Relaxed structures from a DFT study of Si on Ag's site at the 1/2⟨110⟩ edge dislocation in Ag (Fm-3m)

They can include metastable forms and reference structures, such as a clean host or a free molecule. Learned potentials proposed many of the starting structures, and made any amorphous part.

The defect in the dipole's cell (Ag743Si), relaxed in PBEsol with the first 500 atoms held:
744
Lattice="44.7243 0 0 0.0742 28.0606 2.4825 0 0 9.93" pbc="T T T"
Ag 2.851 1.278 0.74
Ag 5.831 1.37 0.713
Ag 8.823 1.406 0.7
Ag 11.834 1.407 0.698
Ag 14.84 1.382 0.706
Ag 21.371 8.113 0.733
Ag 38.652 0.923 0.821
Ag 41.619 1.02 0.801
Ag 44.594 1.149 0.772
Ag 2.205 8.219 0.763
Ag 18.615 8.267 0.823
Ag 4.942 8.344 0.886
Ag 15.89 8.344 0.969
Ag 7.666 8.354 1.034
Ag 10.408 8.318 1.119
Ag 13.159 8.323 1.093
Ag 7.291 3.689 1.427
Ag 10.323 3.689 1.405
Ag 13.361 3.683 1.412
Ag 16.388 3.652 1.448
Ag 1.283 3.509 1.516
Ag 19.396 3.549 1.497
Ag 4.277 3.631 1.471
Ag 28.517 10.221 1.529
Ag 31.339 10.193 1.513
Ag 34.165 10.188 1.512
Ag 36.99 10.206 1.524
Ag 39.812 10.262 1.542
Ag 34.188 3.17 1.587
Ag 37.128 3.201 1.586
Ag 40.073 3.27 1.574
Ag 43.03 3.377 1.551
Ag 25.702 10.288 1.553
Ag 22.903 10.407 1.585
Ag 42.62 10.367 1.566
Ag 0.684 10.513 1.605
Ag 20.121 10.562 1.635
Ag 39.712 17.345 1.584
Ag 3.462 10.659 1.667
Ag 6.243 10.733 1.748
Ag 17.342 10.686 1.708
Ag 42.49 17.479 1.653
Ag 0.55 17.631 1.697
Ag 3.353 17.748 1.724
Ag 6.171 17.817 1.743
Ag 14.646 17.824 1.748
Ag 9.02 10.729 1.817
Ag 11.79 10.718 1.832
Ag 14.562 10.723 1.789
Ag 8.997 17.844 1.758
Ag 11.822 17.844 1.761
Ag 8.808 5.973 2.09
Ag 11.844 5.965 2.076
Ag 14.892 5.957 2.115
Ag 17.975 5.896 2.209
Ag 5.738 5.956 2.161
Ag 41.464 5.625 2.344
Ag 23.972 5.651 2.331
Ag 44.409 5.737 2.311
Ag 21.005 5.773 2.288
Ag 2.676 5.865 2.253
Ag 38.246 19.675 2.345
Ag 29.819 5.511 2.363
Ag 32.726 5.492 2.366
Ag 35.631 5.503 2.367
Ag 38.542 5.545 2.361
Ag 35.565 12.558 2.35
Ag 38.371 12.588 2.378
Ag 41.173 12.672 2.41
Ag 43.964 12.809 2.443
Ag 7.437 27.154 2.445
Ag 10.408 27.176 2.444
Ag 13.383 27.163 2.445
Ag 2.026 12.96 2.481
Ag 18.78 12.996 2.5
Ag 4.818 13.067 2.527
Ag 40.976 19.775 2.482
Ag 40.269 26.726 2.541
Ag 43.249 26.849 2.509
Ag 1.503 26.981 2.479
Ag 4.472 27.089 2.455
Ag 7.614 13.105 2.576
Ag 10.404 13.104 2.605
Ag 13.193 13.098 2.594
Ag 15.985 13.076 2.55
Ag 43.745 19.926 2.555
Ag 1.839 20.052 2.575
Ag 4.688 20.14 2.578
Ag 7.549 20.188 2.581
Ag 10.413 20.203 2.584
Ag 13.275 20.193 2.583
Ag 37.287 26.649 2.564
Ag 1.36 1.215 3.238
Ag 4.34 1.331 3.207
Ag 7.325 1.394 3.187
Ag 10.328 1.41 3.181
Ag 13.339 1.399 3.183
Ag 16.335 1.353 3.197
Ag 31.307 7.837 3.17
Ag 34.17 7.833 3.171
Ag 25.595 7.933 3.179
Ag 28.447 7.867 3.174
Ag 37.033 7.854 3.174
Ag 39.893 7.911 3.177
Ag 22.768 8.042 3.195
Ag 42.737 8.008 3.181
Ag 0.821 8.142 3.21
Ag 36.953 14.933 3.188
Ag 39.749 14.986 3.238
Ag 37.169 0.891 3.308
Ag 40.134 0.966 3.295
Ag 43.105 1.082 3.269
Ag 19.987 8.192 3.252
Ag 3.578 8.291 3.299
Ag 42.539 15.107 3.282
Ag 0.601 15.26 3.319
Ag 17.251 8.322 3.375
Ag 6.304 8.363 3.445
Ag 3.395 15.386 3.351
Ag 6.198 15.457 3.383
Ag 9.004 15.478 3.409
Ag 11.808 15.476 3.415
Ag 14.612 15.46 3.395
Ag 0.195 22.325 3.434
Ag 3.134 22.431 3.405
Ag 6.052 22.502 3.391
Ag 8.961 22.537 3.387
Ag 11.866 22.54 3.388
Ag 14.774 22.515 3.392
Ag 14.527 8.338 3.522
Ag 41.941 22.197 3.485
Ag 9.034 8.334 3.572
Ag 11.785 8.315 3.603
Ag 38.895 22.092 3.571
Ag 5.781 3.67 3.93
Ag 8.806 3.692 3.894
Ag 11.843 3.686 3.887
Ag 14.876 3.675 3.91
Ag 41.549 3.32 4.047
Ag 44.516 3.442 4.017
Ag 2.778 3.575 3.977
Ag 17.894 3.609 3.955
Ag 27.108 10.249 4.022
Ag 29.928 10.204 4.002
Ag 32.752 10.188 3.993
Ag 35.578 10.193 3.999
Ag 38.402 10.228 4.015
Ag 24.3 10.341 4.05
Ag 41.218 10.309 4.035
Ag 38.321 17.31 4.025
Ag 35.658 3.181 4.069
Ag 38.599 3.23 4.064
Ag 44.016 10.436 4.065
Ag 21.511 10.482 4.09
Ag 2.073 10.59 4.115
Ag 41.101 17.405 4.104
Ag 18.733 10.634 4.151
Ag 4.852 10.708 4.189
Ag 15.952 10.715 4.233
Ag 43.88 17.557 4.16
Ag 1.949 17.695 4.195
Ag 4.76 17.789 4.216
Ag 7.584 17.835 4.234
Ag 10.41 17.846 4.244
Ag 13.234 17.837 4.239
Ag 16.056 17.802 4.22
Ag 43.327 24.556 4.23
Ag 1.575 24.684 4.197
Ag 4.529 24.784 4.176
Ag 7.472 24.844 4.168
Ag 10.412 24.866 4.168
Ag 13.353 24.854 4.169
Ag 7.633 10.738 4.27
Ag 10.406 10.721 4.314
Ag 13.175 10.72 4.3
Ag 40.337 24.427 4.273
Ag 16.433 5.937 4.64
Ag 7.278 5.972 4.6
Ag 10.327 5.968 4.559
Ag 13.363 5.963 4.571
Ag 19.499 5.839 4.736
Ag 4.199 5.92 4.693
Ag 28.363 5.532 4.842
Ag 31.273 5.498 4.847
Ag 34.178 5.494 4.849
Ag 37.086 5.52 4.848
Ag 25.441 5.602 4.827
Ag 40.001 5.581 4.837
Ag 22.495 5.708 4.795
Ag 42.932 5.678 4.812
Ag 1.173 5.801 4.769
Ag 34.163 12.555 4.823
Ag 36.968 12.568 4.845
Ag 39.773 12.623 4.877
Ag 42.57 12.736 4.909
Ag 0.633 12.886 4.944
Ag 39.609 19.711 4.902
Ag 2.988 27.04 4.948
Ag 5.954 27.127 4.931
Ag 14.869 27.143 4.93
Ag 8.922 27.17 4.926
Ag 11.896 27.174 4.927
Ag 3.421 13.022 4.986
Ag 17.383 13.045 5.007
Ag 6.216 13.094 5.035
Ag 42.354 19.851 5.01
Ag 38.779 26.68 5.037
Ag 41.759 26.784 5.008
Ag 44.739 26.916 4.976
Ag 9.01 13.107 5.078
Ag 11.798 13.101 5.087
Ag 14.588 13.092 5.058
Ag 0.425 19.994 5.052
Ag 3.261 20.101 5.06
Ag 6.118 20.168 5.062
Ag 8.981 20.199 5.065
Ag 11.844 20.201 5.067
Ag 14.705 20.178 5.064
Ag 44.594 1.149 5.736
Ag 2.851 1.278 5.705
Ag 5.831 1.37 5.678
Ag 8.823 1.406 5.665
Ag 11.834 1.407 5.663
Ag 14.84 1.382 5.671
Ag 29.877 7.848 5.654
Ag 32.739 7.832 5.652
Ag 35.602 7.84 5.655
Ag 27.019 7.895 5.659
Ag 38.464 7.878 5.658
Ag 24.177 7.982 5.667
Ag 41.318 7.954 5.66
Ag 21.371 8.113 5.698
Ag 44.147 8.07 5.673
Ag 2.206 8.219 5.728
Ag 38.352 14.95 5.695
Ag 41.145 15.039 5.744
Ag 38.651 0.923 5.786
Ag 41.619 1.02 5.766
Ag 18.615 8.267 5.788
Ag 43.932 15.184 5.784
Ag 1.997 15.329 5.818
Ag 4.796 15.429 5.849
Ag 4.942 8.344 5.851
Ag 15.89 8.344 5.934
Ag 16.013 15.44 5.86
Ag 7.601 15.472 5.88
Ag 10.407 15.479 5.898
Ag 13.21 15.471 5.89
Ag 43.437 22.262 5.939
Ag 1.668 22.382 5.9
Ag 4.594 22.471 5.879
Ag 7.507 22.523 5.871
Ag 10.414 22.542 5.87
Ag 13.32 22.531 5.872
Ag 7.666 8.354 5.999
Ag 40.428 22.137 6.005
Ag 10.408 8.318 6.084
Ag 13.159 8.323 6.058
Ag 4.277 3.631 6.436
Ag 7.291 3.689 6.392
Ag 10.324 3.689 6.37
Ag 13.361 3.683 6.378
Ag 16.388 3.652 6.413
Ag 40.073 3.27 6.54
Ag 43.03 3.377 6.516
Ag 1.283 3.509 6.481
Ag 19.396 3.549 6.462
Ag 28.517 10.221 6.494
Ag 31.34 10.193 6.478
Ag 34.165 10.188 6.477
Ag 36.99 10.206 6.489
Ag 25.702 10.289 6.518
Ag 39.812 10.262 6.507
Ag 42.62 10.367 6.531
Ag 39.712 17.345 6.549
Ag 34.188 3.17 6.552
Ag 37.128 3.201 6.55
Ag 22.903 10.407 6.55
Ag 0.684 10.512 6.57
Ag 20.121 10.562 6.6
Ag 3.462 10.659 6.632
Ag 42.49 17.479 6.618
Ag 8.942 24.859 6.65
Ag 6.243 10.733 6.713
Ag 17.343 10.687 6.673
Ag 0.55 17.631 6.662
Ag 3.353 17.748 6.689
Ag 6.171 17.817 6.708
Ag 8.997 17.844 6.723
Ag 11.822 17.844 6.725
Ag 14.646 17.824 6.713
Ag 41.834 24.489 6.733
Ag 0.092 24.622 6.695
Ag 3.054 24.738 6.667
Ag 6.001 24.819 6.653
Ag 14.825 24.834 6.654
Ag 11.883 24.864 6.651
Ag 9.02 10.73 6.781
Ag 11.79 10.718 6.797
Ag 14.563 10.723 6.754
Ag 38.835 24.379 6.779
Ag 11.843 5.965 7.041
Ag 5.738 5.956 7.126
Ag 8.807 5.973 7.055
Ag 14.893 5.957 7.08
Ag 2.676 5.865 7.218
Ag 17.974 5.896 7.174
Ag 29.819 5.511 7.328
Ag 32.726 5.492 7.331
Ag 35.631 5.503 7.332
Ag 38.542 5.546 7.326
Ag 41.464 5.625 7.309
Ag 23.972 5.651 7.296
Ag 44.409 5.737 7.276
Ag 21.005 5.773 7.252
Ag 35.565 12.558 7.314
Ag 38.371 12.589 7.343
Ag 38.246 19.675 7.31
Ag 41.173 12.673 7.375
Ag 43.964 12.809 7.408
Ag 2.026 12.96 7.446
Ag 40.976 19.775 7.447
Ag 1.503 26.981 7.444
Ag 4.472 27.089 7.42
Ag 7.437 27.154 7.41
Ag 10.408 27.176 7.409
Ag 13.383 27.163 7.411
Ag 18.78 12.996 7.465
Ag 4.818 13.067 7.492
Ag 7.614 13.105 7.541
Ag 15.985 13.076 7.515
Ag 43.745 19.926 7.52
Ag 1.839 20.052 7.54
Ag 4.688 20.14 7.543
Ag 7.549 20.188 7.546
Ag 10.413 20.203 7.549
Ag 13.275 20.193 7.548
Ag 37.287 26.649 7.529
Ag 40.269 26.726 7.506
Ag 43.249 26.849 7.474
Ag 10.404 13.104 7.57
Ag 13.192 13.098 7.559
Ag 10.327 1.41 8.146
Ag 13.339 1.398 8.148
Ag 31.307 7.837 8.135
Ag 34.17 7.833 8.136
Ag 25.595 7.933 8.144
Ag 28.447 7.867 8.139
Ag 37.033 7.854 8.139
Ag 39.893 7.911 8.141
Ag 42.737 8.008 8.146
Ag 43.105 1.082 8.234
Ag 1.36 1.215 8.203
Ag 4.34 1.331 8.172
Ag 7.325 1.394 8.152
Ag 16.335 1.353 8.162
Ag 22.768 8.043 8.16
Ag 0.821 8.142 8.175
Ag 19.987 8.192 8.217
Ag 36.954 14.932 8.153
Ag 39.749 14.986 8.203
Ag 42.539 15.107 8.247
Ag 37.169 0.891 8.273
Ag 40.134 0.966 8.26
Ag 3.578 8.291 8.264
Ag 17.251 8.322 8.34
Ag 0.601 15.26 8.284
Ag 3.395 15.386 8.316
Ag 6.198 15.457 8.348
Ag 6.304 8.363 8.41
Ag 9.004 15.478 8.374
Ag 11.808 15.476 8.38
Ag 14.612 15.46 8.36
Ag 41.941 22.198 8.45
Ag 0.196 22.325 8.399
Ag 3.134 22.43 8.37
Ag 6.052 22.502 8.356
Ag 8.961 22.537 8.352
Ag 11.866 22.54 8.353
Ag 14.774 22.515 8.357
Ag 9.034 8.333 8.537
Ag 14.527 8.338 8.487
Ag 38.895 22.092 8.536
Ag 11.785 8.315 8.568
Ag 2.778 3.575 8.942
Ag 17.894 3.609 8.92
Ag 5.782 3.67 8.895
Ag 8.805 3.692 8.86
Ag 11.843 3.686 8.852
Ag 14.877 3.675 8.874
Ag 35.658 3.181 9.034
Ag 38.599 3.23 9.029
Ag 41.55 3.319 9.012
Ag 44.516 3.442 8.982
Ag 27.108 10.249 8.987
Ag 29.928 10.204 8.967
Ag 32.752 10.188 8.958
Ag 35.578 10.193 8.964
Ag 38.402 10.228 8.98
Ag 24.3 10.341 9.015
Ag 41.218 10.309 9
Ag 44.016 10.436 9.03
Ag 38.321 17.309 8.989
Ag 21.51 10.483 9.055
Ag 2.073 10.59 9.08
Ag 18.732 10.634 9.116
Ag 41.101 17.405 9.068
Ag 43.88 17.557 9.124
Ag 4.529 24.783 9.141
Ag 7.472 24.844 9.133
Ag 10.413 24.866 9.133
Ag 13.353 24.854 9.134
Ag 4.852 10.708 9.154
Ag 7.633 10.737 9.235
Ag 15.952 10.715 9.198
Ag 1.949 17.695 9.159
Ag 4.761 17.789 9.18
Ag 7.584 17.835 9.198
Ag 10.41 17.847 9.208
Ag 13.234 17.837 9.203
Ag 16.056 17.802 9.184
Ag 40.337 24.427 9.238
Ag 43.327 24.556 9.195
Ag 1.575 24.684 9.162
Ag 10.405 10.721 9.279
Ag 13.175 10.721 9.265
Ag 10.328 5.968 9.524
Ag 13.363 5.963 9.535
Ag 16.434 5.937 9.606
Ag 7.278 5.973 9.566
Ag 1.173 5.801 9.734
Ag 19.5 5.839 9.701
Ag 4.199 5.92 9.658
Ag 28.363 5.532 9.807
Ag 31.273 5.498 9.812
Ag 34.178 5.494 9.814
Ag 37.086 5.52 9.813
Ag 25.441 5.602 9.792
Ag 40.001 5.581 9.802
Ag 22.495 5.708 9.76
Ag 42.932 5.678 9.777
Ag 34.163 12.555 9.788
Ag 36.968 12.568 9.81
Ag 39.773 12.623 9.842
Ag 42.57 12.736 9.874
Ag 0.633 12.886 9.909
Ag 39.609 19.711 9.866
Ag 44.739 26.916 9.94
Ag 2.988 27.04 9.912
Ag 5.954 27.127 9.895
Ag 14.869 27.143 9.894
Ag 8.921 27.17 9.89
Ag 11.896 27.174 9.892
Ag 3.421 13.022 9.951
Ag 17.383 13.045 9.972
Ag 6.216 13.094 10
Ag 9.01 13.106 10.043
Ag 14.588 13.092 10.023
Ag 42.354 19.851 9.974
Ag 0.425 19.994 10.016
Ag 3.261 20.101 10.024
Ag 6.118 20.168 10.026
Ag 8.981 20.199 10.029
Ag 11.844 20.201 10.031
Ag 14.705 20.178 10.028
Ag 38.779 26.68 10.001
Ag 41.759 26.784 9.972
Ag 11.798 13.101 10.052
Ag 29.877 7.848 10.619
Ag 32.739 7.832 10.617
Ag 35.602 7.84 10.62
Ag 27.019 7.895 10.624
Ag 38.464 7.878 10.623
Ag 24.177 7.982 10.632
Ag 41.318 7.954 10.625
Ag 44.147 8.07 10.638
Ag 38.352 14.95 10.66
Ag 41.145 15.039 10.708
Ag 43.932 15.184 10.748
Ag 1.997 15.329 10.782
Ag 4.796 15.429 10.813
Ag 16.014 15.439 10.824
Ag 7.601 15.472 10.844
Ag 4.595 22.471 10.843
Ag 7.507 22.523 10.835
Ag 10.414 22.542 10.834
Ag 13.32 22.531 10.836
Ag 10.406 15.479 10.862
Ag 13.21 15.471 10.854
Ag 43.437 22.262 10.903
Ag 1.668 22.382 10.864
Ag 40.428 22.137 10.969
Ag 3.054 24.739 11.631
Ag 6.002 24.819 11.617
Ag 14.825 24.834 11.618
Ag 8.943 24.859 11.614
Ag 11.883 24.864 11.615
Ag 38.835 24.379 11.743
Ag 41.834 24.489 11.697
Ag 0.092 24.622 11.659
Ag 17.83 1.309 0.728
Ag 26.767 0.942 0.816
Ag 29.733 0.878 0.825
Ag 32.716 0.862 0.831
Ag 35.687 0.871 0.828
Ag 23.798 1.047 0.794
Ag 20.815 1.184 0.762
Ag 22.387 3.41 1.54
Ag 28.303 3.214 1.583
Ag 31.245 3.173 1.586
Ag 25.353 3.293 1.569
Ag 25.835 17.396 1.585
Ag 23.046 17.496 1.645
Ag 20.264 17.661 1.692
Ag 17.462 17.768 1.724
Ag 32.768 19.717 2.149
Ag 30.015 19.703 2.206
Ag 35.519 19.689 2.206
Ag 32.76 12.555 2.338
Ag 26.904 5.561 2.354
Ag 27.154 12.617 2.383
Ag 29.955 12.573 2.352
Ag 24.359 12.709 2.42
Ag 27.263 19.828 2.372
Ag 21.57 12.851 2.458
Ag 24.524 19.766 2.459
Ag 21.784 19.955 2.547
Ag 25.292 26.744 2.535
Ag 22.311 26.879 2.502
Ag 19.33 27.013 2.471
Ag 16.356 27.111 2.452
Ag 18.976 20.08 2.572
Ag 16.133 20.156 2.578
Ag 31.287 26.64 2.579
Ag 34.292 26.626 2.575
Ag 28.275 26.657 2.561
Ag 19.323 1.251 3.226
Ag 31.372 14.931 3.153
Ag 34.161 14.927 3.152
Ag 25.789 15.025 3.241
Ag 28.578 14.961 3.189
Ag 28.249 0.9 3.303
Ag 31.215 0.856 3.306
Ag 34.2 0.86 3.312
Ag 25.287 0.986 3.288
Ag 22.312 1.11 3.259
Ag 23.002 15.144 3.288
Ag 20.212 15.294 3.322
Ag 17.415 15.407 3.359
Ag 20.638 22.357 3.435
Ag 17.696 22.457 3.405
Ag 23.608 22.209 3.486
Si 26.681 22.177 3.586
Ag 29.776 22.058 3.67
Ag 32.783 22.066 3.681
Ag 35.819 22.058 3.653
Ag 30.001 17.303 3.949
Ag 32.772 17.312 3.92
Ag 35.542 17.298 3.95
Ag 23.873 3.346 4.038
Ag 20.895 3.478 4.002
Ag 27.215 17.364 4.018
Ag 26.83 3.248 4.06
Ag 29.774 3.188 4.066
Ag 32.715 3.165 4.067
Ag 24.447 17.45 4.106
Ag 21.662 17.588 4.156
Ag 18.868 17.723 4.191
Ag 25.239 24.406 4.246
Ag 22.236 24.582 4.226
Ag 19.258 24.715 4.191
Ag 16.299 24.805 4.175
Ag 28.205 24.308 4.291
Ag 34.301 24.343 4.348
Ag 37.329 24.351 4.319
Ag 31.269 24.349 4.351
Ag 31.404 19.711 4.648
Ag 34.152 19.706 4.647
Ag 28.555 12.587 4.848
Ag 31.358 12.559 4.825
Ag 28.682 19.659 4.761
Ag 36.886 19.672 4.753
Ag 25.755 12.655 4.884
Ag 22.964 12.776 4.922
Ag 25.95 19.833 4.856
Ag 17.842 27.068 4.942
Ag 20.175 12.929 4.96
Ag 23.185 19.872 5.004
Ag 20.394 20.025 5.047
Ag 29.754 26.619 5.04
Ag 26.785 26.683 5.025
Ag 23.816 26.796 4.996
Ag 20.822 26.948 4.968
Ag 17.559 20.124 5.058
Ag 32.785 26.625 5.059
Ag 35.792 26.632 5.054
Ag 32.766 14.93 5.631
Ag 35.556 14.927 5.649
Ag 20.817 1.185 5.725
Ag 17.829 1.309 5.692
Ag 29.977 14.936 5.651
Ag 27.183 14.983 5.693
Ag 24.395 15.079 5.747
Ag 26.77 0.943 5.784
Ag 29.739 0.883 5.791
Ag 32.709 0.856 5.791
Ag 35.686 0.871 5.793
Ag 23.798 1.05 5.76
Ag 21.607 15.221 5.788
Ag 18.814 15.359 5.822
Ag 22.132 22.293 5.945
Ag 19.165 22.411 5.9
Ag 16.234 22.49 5.879
Ag 25.152 22.19 6.002
Ag 28.179 22.071 6.075
Ag 37.354 22.066 6.1
Ag 31.261 22.066 6.164
Ag 34.295 22.06 6.157
Ag 31.384 17.313 6.413
Ag 34.154 17.308 6.411
Ag 28.303 3.214 6.548
Ag 25.354 3.293 6.534
Ag 22.386 3.411 6.505
Ag 28.611 17.31 6.468
Ag 36.93 17.296 6.466
Ag 25.832 17.4 6.532
Ag 31.247 3.176 6.55
Ag 23.053 17.511 6.617
Ag 20.267 17.663 6.657
Ag 17.463 17.768 6.688
Ag 23.733 24.52 6.728
Ag 20.741 24.653 6.688
Ag 17.776 24.765 6.664
Ag 29.732 24.344 6.807
Ag 32.783 24.344 6.833
Ag 35.816 24.341 6.82
Ag 26.737 24.414 6.797
Ag 32.773 19.716 7.117
Ag 30.023 19.703 7.179
Ag 35.52 19.689 7.172
Ag 26.904 5.562 7.318
Ag 27.155 12.615 7.348
Ag 29.957 12.569 7.318
Ag 32.76 12.556 7.304
Ag 27.294 19.7 7.301
Ag 24.359 12.71 7.386
Ag 21.569 12.851 7.423
Ag 24.57 19.815 7.425
Ag 19.33 27.014 7.436
Ag 16.356 27.111 7.416
Ag 21.798 19.957 7.513
Ag 18.981 20.08 7.535
Ag 16.133 20.156 7.544
Ag 31.27 26.625 7.53
Ag 34.289 26.624 7.539
Ag 28.283 26.67 7.527
Ag 25.296 26.754 7.503
Ag 22.313 26.881 7.465
Ag 31.37 14.936 8.121
Ag 34.16 14.928 8.118
Ag 22.308 1.115 8.227
Ag 19.322 1.251 8.191
Ag 25.79 15.023 8.201
Ag 28.581 14.952 8.155
Ag 28.252 0.906 8.273
Ag 31.227 0.869 8.277
Ag 34.2 0.86 8.275
Ag 25.284 0.99 8.257
Ag 23 15.141 8.251
Ag 20.211 15.295 8.287
Ag 17.414 15.406 8.323
Ag 20.64 22.355 8.399
Ag 17.695 22.455 8.369
Ag 23.642 22.231 8.461
Ag 26.683 22.115 8.557
Ag 29.726 22.077 8.619
Ag 32.778 22.065 8.645
Ag 35.82 22.059 8.618
Ag 29.993 17.32 8.921
Ag 32.766 17.315 8.888
Ag 35.54 17.299 8.914
Ag 26.83 3.25 9.024
Ag 29.775 3.191 9.032
Ag 32.718 3.17 9.035
Ag 23.872 3.348 9.003
Ag 20.894 3.479 8.968
Ag 27.22 17.34 8.985
Ag 24.442 17.437 9.061
Ag 21.66 17.588 9.12
Ag 16.299 24.805 9.14
Ag 18.866 17.721 9.156
Ag 25.23 24.448 9.244
Ag 22.23 24.585 9.184
Ag 19.256 24.713 9.157
Ag 31.263 24.348 9.302
Ag 34.3 24.341 9.312
Ag 28.244 24.378 9.291
Ag 37.329 24.351 9.283
Ag 31.389 19.717 9.614
Ag 34.145 19.707 9.613
Ag 28.643 19.714 9.726
Ag 36.884 19.672 9.717
Ag 28.555 12.59 9.815
Ag 31.357 12.564 9.792
Ag 25.757 12.657 9.849
Ag 22.965 12.775 9.887
Ag 20.174 12.926 9.925
Ag 25.924 19.732 9.856
Ag 20.82 26.949 9.932
Ag 17.842 27.068 9.907
Ag 23.182 19.879 9.957
Ag 20.39 20.022 10.009
Ag 17.558 20.123 10.022
Ag 32.782 26.624 10.02
Ag 35.791 26.631 10.018
Ag 26.785 26.699 10.001
Ag 29.782 26.651 10.017
Ag 23.802 26.812 9.965
Ag 32.765 14.931 10.596
Ag 35.556 14.926 10.614
Ag 29.972 14.953 10.619
Ag 27.185 14.989 10.663
Ag 24.397 15.077 10.711
Ag 21.605 15.214 10.751
Ag 18.814 15.358 10.788
Ag 16.234 22.49 10.844
Ag 22.127 22.289 10.902
Ag 19.164 22.41 10.863
Ag 25.169 22.152 11.02
Ag 28.231 22.123 11.106
Ag 31.266 22.07 11.12
Ag 34.295 22.061 11.119
Ag 37.354 22.065 11.065
Ag 31.38 17.316 11.377
Ag 34.153 17.307 11.375
Ag 36.93 17.295 11.43
Ag 28.594 17.357 11.44
Ag 17.775 24.765 11.629
Ag 26.722 24.394 11.742
Ag 23.715 24.511 11.685
Ag 20.741 24.652 11.652
Ag 32.786 24.348 11.797
Ag 35.817 24.341 11.784
Ag 29.779 24.372 11.785
